Relaxed structures: C2/m Ni3Sn4(001) on Fm-3m MgO(100)

3 cells of Ni3Sn4(001) on 8 of MgO(100), with [130] along [001]; the film is strained by −2.4% and −2.5% in the plane and +2.4% along its normal. The learned potential PET-MAD placed the film on the substrate, for up to three pairs of terminations. DFT then relaxed up to 6 Å on each side of the interface, with the rest of the substrate held and the rest of the film rigid, and the same atoms of each slab alone.

The interface (72 Mg, 27 Ni, 72 O and 36 Sn atoms), relaxed in r2SCAN+rVV10:
207
Lattice="5.9181 5.9181 0 -5.9181 5.9181 0 0 0 46.08" pbc="T T F"
O 1.477 1.479 6.518
Mg -0.003 2.959 6.534
Mg 2.956 2.959 6.534
O -1.482 4.438 6.518
O 1.477 4.438 6.518
O 4.436 4.438 6.518
Mg -2.962 5.918 6.534
Mg -0.003 5.918 6.534
Mg 2.956 5.918 6.534
Mg 5.915 5.918 6.534
O -1.482 7.397 6.518
O 1.477 7.398 6.518
O 4.436 7.397 6.518
Mg -0.003 8.877 6.534
Mg 2.956 8.877 6.534
O 1.477 10.357 6.518
Mg 1.477 1.479 8.622
O -0.003 2.958 8.64
O 2.956 2.959 8.64
Mg -1.482 4.439 8.622
Mg 1.477 4.439 8.622
Mg 4.436 4.439 8.622
O -2.962 5.918 8.64
O -0.003 5.918 8.64
O 2.956 5.918 8.64
O 5.915 5.918 8.64
Mg -1.482 7.397 8.622
Mg 1.477 7.397 8.622
Mg 4.436 7.397 8.622
O -0.003 8.877 8.64
O 2.956 8.877 8.64
Mg 1.477 10.357 8.622
O 1.478 1.479 10.734
Mg -0.002 2.959 10.716
Mg 2.957 2.959 10.716
O -1.481 4.438 10.734
O 1.478 4.438 10.734
O 4.437 4.438 10.734
Mg -2.961 5.918 10.716
Mg -0.002 5.918 10.716
Mg 2.957 5.918 10.716
Mg 5.916 5.918 10.716
O -1.481 7.397 10.734
O 1.478 7.397 10.734
O 4.437 7.397 10.734
Mg -0.002 8.877 10.716
Mg 2.957 8.877 10.716
O 1.478 10.356 10.734
O 0 0 12.816
Mg -1.48 1.48 12.816
Mg 1.48 1.48 12.816
O -2.959 2.959 12.816
O 0 2.959 12.816
O 2.959 2.959 12.816
Mg -4.439 4.439 12.816
Mg -1.48 4.439 12.816
Mg 1.479 4.439 12.816
Mg 4.439 4.439 12.816
O -2.959 5.918 12.816
O 0 5.918 12.816
O 2.959 5.918 12.816
Mg -1.48 7.398 12.816
Mg 1.479 7.398 12.816
O 0 8.877 12.816
Mg 0 0 14.909
O -1.48 1.48 14.909
O 1.48 1.48 14.909
Mg -2.959 2.959 14.909
Mg 0 2.959 14.909
Mg 2.959 2.959 14.909
O -4.439 4.439 14.909
O -1.48 4.439 14.909
O 1.479 4.439 14.909
O 4.439 4.439 14.909
Mg -2.959 5.918 14.909
Mg 0 5.918 14.909
Mg 2.959 5.918 14.909
O -1.48 7.398 14.909
O 1.479 7.398 14.909
Mg 0 8.877 14.909
O 0 0 17.001
Mg -1.48 1.48 17.001
Mg 1.48 1.48 17.001
O -2.959 2.959 17.001
O 0 2.959 17.001
O 2.959 2.959 17.001
Mg -4.439 4.439 17.001
Mg -1.48 4.439 17.001
Mg 1.479 4.439 17.001
Mg 4.439 4.439 17.001
O -2.959 5.918 17.001
O 0 5.918 17.001
O 2.959 5.918 17.001
Mg -1.48 7.398 17.001
Mg 1.479 7.398 17.001
O 0 8.877 17.001
Mg -0.002 0.001 19.105
O -1.475 1.48 19.106
O 1.477 1.479 19.104
Mg -2.958 2.959 19.104
Mg -0.002 2.958 19.105
Mg 2.958 2.959 19.104
O -4.44 4.443 19.104
O -1.48 4.437 19.107
O 1.478 4.434 19.104
O 4.438 4.44 19.106
Mg -2.96 5.918 19.104
Mg -0.001 5.917 19.102
Mg 2.96 5.918 19.104
O -1.484 7.398 19.102
O 1.48 7.397 19.099
Mg -0.001 8.878 19.102
O 0.009 0.017 21.23
Mg -1.48 1.479 21.217
Mg 1.473 1.479 21.193
O 0.009 2.942 21.23
O 2.942 2.946 21.213
O -2.951 2.962 21.194
Mg -1.476 4.438 21.212
Mg 1.473 4.441 21.208
O -2.977 5.931 21.213
O -0.005 5.911 21.188
O 2.967 5.914 21.194
Mg -1.472 7.397 21.206
Mg 1.475 7.397 21.197
O -0.006 8.884 21.187
Mg -1.476 10.357 21.211
Mg 1.474 10.353 21.208
Mg -0.011 2.98 23.348
O -1.48 4.439 23.308
O 1.477 4.444 23.298
O 4.438 4.437 23.307
Mg -2.945 5.913 23.288
Mg 0.005 5.927 23.309
Mg 2.943 5.91 23.285
O -1.475 7.397 23.282
O 1.478 7.397 23.25
O 4.433 7.397 23.346
Mg -2.945 8.882 23.289
Mg 0.005 8.868 23.309
Mg 2.942 8.884 23.285
O 1.477 10.351 23.296
Mg -0.011 11.814 23.347
O 1.479 1.478 23.521
Ni -4.278 7.389 25.726
Sn 3.253 7.387 26.149
Sn 3.317 3.432 26.224
Sn -2.604 5.423 26.223
Ni 1.663 5.395 26.184
Ni 1.663 9.377 26.188
Sn 0.102 3.436 26.644
Sn 0.092 7.385 26.602
Sn 0.102 11.337 26.642
Ni -2.173 3.424 27.704
Ni 3.745 5.432 27.703
Ni -2.164 7.386 27.726
Sn 1.42 1.467 28.544
Sn 1.417 5.425 28.681
Sn 1.417 9.346 28.682
Sn -1.791 5.398 29.276
Sn 4.143 7.386 29.269
Sn -1.792 9.375 29.276
Ni -0.086 3.425 29.37
Ni -0.112 7.385 29.392
Ni -0.087 11.346 29.369
Ni 0.241 1.462 31.067
Ni 0.241 5.408 31.067
Ni 0.241 9.353 31.067
Sn 1.948 3.437 31.182
Sn -3.971 5.41 31.182
Sn 1.948 7.382 31.182
Sn -1.262 3.441 31.832
Sn 4.656 5.413 31.832
Sn -1.262 7.386 31.832
Ni 2.373 5.424 32.792
Ni -3.545 7.397 32.792
Ni 2.373 9.37 32.792
Sn 0.093 1.495 33.756
Sn 0.093 5.441 33.756
Sn 0.093 9.386 33.756
Sn 2.805 3.471 34.401
Sn -3.113 5.444 34.401
Sn 2.805 7.416 34.401
Ni -1.41 3.474 34.521
Ni 4.508 5.447 34.521
Ni -1.41 7.419 34.521
Ni -1.052 1.499 36.187
Ni -1.052 5.444 36.187
Ni -1.052 9.39 36.187
Sn 0.622 3.47 36.348
Sn -5.296 5.443 36.348
Sn 0.622 7.416 36.348
Sn -2.576 3.471 36.903
Sn 3.342 5.444 36.903
Sn -2.576 7.417 36.903
Ni 1.02 1.497 37.91
Ni 1.02 5.443 37.91
Ni 1.02 9.388 37.91
Sn -1.225 1.498 39.011
Sn -1.225 5.444 39.011
Sn -1.225 9.389 39.011
Ni -2.803 3.471 39.378
Ni 3.115 5.444 39.378
Ni -2.803 7.416 39.378
Sn 1.499 3.472 39.52
Sn -4.419 5.445 39.52
Sn 1.499 7.418 39.52

The strained slab of C2/m Ni3Sn4(001) alone (27 Ni and 36 Sn atoms), relaxed in r2SCAN+rVV10:
63
Lattice="5.9181 5.9181 0 -5.9181 5.9181 0 0 0 26.88" pbc="T T F"
Sn 3.179 3.439 6.743
Sn -2.739 5.412 6.743
Sn 3.179 7.385 6.743
Ni 1.567 5.412 6.868
Ni -4.351 7.384 6.868
Ni 1.567 9.357 6.868
Sn 0.003 3.439 7.272
Sn 0.003 7.384 7.272
Sn 0.003 11.33 7.272
Ni -2.266 3.439 8.332
Ni 3.652 5.412 8.332
Ni -2.266 7.385 8.332
Sn 1.329 1.466 9.34
Sn 1.329 5.412 9.34
Sn 1.329 9.357 9.34
Sn -1.888 5.412 9.89
Sn 4.03 7.385 9.89
Sn -1.888 9.357 9.89
Ni -0.213 3.439 10.043
Ni -0.213 7.384 10.043
Ni -0.213 11.329 10.043
Ni 0.148 1.462 11.716
Ni 0.148 5.407 11.716
Ni 0.148 9.353 11.716
Sn 1.854 3.437 11.831
Sn -4.064 5.41 11.831
Sn 1.854 7.382 11.831
Sn -1.356 3.44 12.481
Sn 4.562 5.413 12.481
Sn -1.356 7.386 12.481
Ni 2.28 5.424 13.441
Ni -3.638 7.397 13.441
Ni 2.28 9.37 13.441
Sn -0.001 1.495 14.405
Sn -0.001 5.441 14.405
Sn -0.001 9.386 14.405
Sn 2.712 3.471 15.05
Sn -3.206 5.443 15.05
Sn 2.712 7.416 15.05
Ni -1.504 3.474 15.17
Ni 4.415 5.446 15.17
Ni -1.504 7.419 15.17
Ni -1.146 1.499 16.835
Ni -1.146 5.444 16.835
Ni -1.146 9.39 16.835
Sn 0.529 3.47 16.997
Sn -5.389 5.443 16.997
Sn 0.529 7.415 16.997
Sn -2.669 3.471 17.552
Sn 3.249 5.444 17.552
Sn -2.669 7.417 17.552
Ni 0.926 1.497 18.559
Ni 0.926 5.442 18.559
Ni 0.926 9.388 18.559
Sn -1.318 1.498 19.66
Sn -1.318 5.444 19.66
Sn -1.318 9.389 19.66
Ni -2.896 3.471 20.027
Ni 3.022 5.443 20.027
Ni -2.896 7.416 20.027
Sn 1.405 3.472 20.169
Sn -4.513 5.445 20.169
Sn 1.405 7.418 20.169
